Relaxed surfaces of BiTa3O9 (P21/m)

Miller indices refer to the conventional cell with roughly a = 5.4 Å, b = 7.6 Å, c = 8.4 Å, beta = 92.6°. A slab's termination, or an adsorbate's site, needn't be the most stable one. Unless it was free, the lattice is the bulk crystal's, which may come from another functional.

A (10-2) slab (8 Bi, 72 O and 24 Ta atoms), relaxed in r2SCAN:
104
Lattice="7.5449 0 0 0 13.2856 0 0 0 29.4185" pbc="T T F"
O 4.296 8.434 8.307
O 7.022 8.434 8.307
O 4.089 4.825 8.487
O 7.228 4.825 8.487
Bi 5.659 6.829 8.974
O 3.852 1.621 9.103
O 7.466 1.621 9.103
O 0.246 11.249 9.104
O 3.526 11.249 9.104
O 5.659 12.872 9.196
O 1.886 3.532 9.569
Ta 3.849 3.487 9.654
Ta 7.468 3.487 9.654
O 1.886 8.938 9.702
Ta 0.043 9.482 9.701
Ta 3.73 9.482 9.701
Ta 3.814 13.099 9.724
Ta 7.504 13.099 9.724
O 1.886 13.205 9.837
O 5.659 3.323 10.308
O 5.659 9.889 10.311
Bi 1.886 6.028 10.37
O 4.093 7.505 10.737
O 7.225 7.505 10.737
O 0.349 4.651 11.276
O 3.423 4.651 11.276
O 4.158 12.971 11.562
O 7.159 12.971 11.562
O 0.289 9.847 11.827
O 3.483 9.847 11.827
O 1.886 7.349 12.254
Bi 5.659 10.763 12.336
Ta 3.818 7.824 12.645
Ta 7.499 7.824 12.645
O 0.348 2.309 12.789
O 3.424 2.309 12.789
O 5.659 8.545 12.842
O 5.659 3.918 12.914
O 1.886 13.165 13.092
Ta 3.784 4.221 13.224
Ta 7.534 4.221 13.224
Ta 0.041 0.562 13.351
Ta 3.732 0.562 13.351
O 4.16 6.165 13.357
O 7.157 6.165 13.357
Bi 1.886 10.657 13.388
O 5.659 0.826 13.599
O 1.886 4.475 13.623
O 4.028 11.845 14.141
O 7.29 11.845 14.141
O 0.442 8.828 14.269
O 3.33 8.828 14.269
O 4.214 3.862 15.149
O 7.103 3.862 15.149
O 0.255 0.845 15.277
O 3.517 0.845 15.277
O 5.659 8.215 15.796
O 1.886 11.864 15.819
Bi 5.659 2.033 16.031
O 0.387 6.525 16.061
O 3.385 6.525 16.061
Ta 3.813 12.128 16.068
Ta 7.504 12.128 16.068
Ta 0.011 8.469 16.194
Ta 3.761 8.469 16.194
O 5.659 12.81 16.326
O 1.886 8.772 16.504
O 1.886 4.145 16.577
O 4.121 10.381 16.629
O 7.197 10.381 16.629
Ta 0.046 4.866 16.773
Ta 3.727 4.866 16.773
Bi 1.886 1.927 17.082
O 5.659 5.341 17.164
O 4.062 2.843 17.592
O 7.256 2.843 17.592
O 0.386 13.004 17.856
O 3.387 13.004 17.856
O 4.122 8.039 18.142
O 7.196 8.039 18.142
O 0.32 5.185 18.681
O 3.452 5.185 18.681
Bi 5.659 6.662 19.048
O 1.886 2.801 19.108
O 1.886 9.367 19.11
O 5.659 12.77 19.581
Ta 3.815 3.208 19.718
Ta 7.502 3.208 19.718
O 5.659 3.752 19.717
Ta 0.041 12.877 19.695
Ta 3.731 12.877 19.695
Ta 0.076 9.203 19.765
Ta 3.696 9.203 19.765
O 5.659 9.158 19.85
O 1.886 13.103 20.222
O 4.019 1.441 20.315
O 7.299 1.441 20.315
O 0.079 11.069 20.316
O 3.693 11.069 20.316
Bi 1.886 5.861 20.444
O 0.317 7.865 20.931
O 3.456 7.865 20.931
O 0.523 4.256 21.111
O 3.249 4.256 21.111
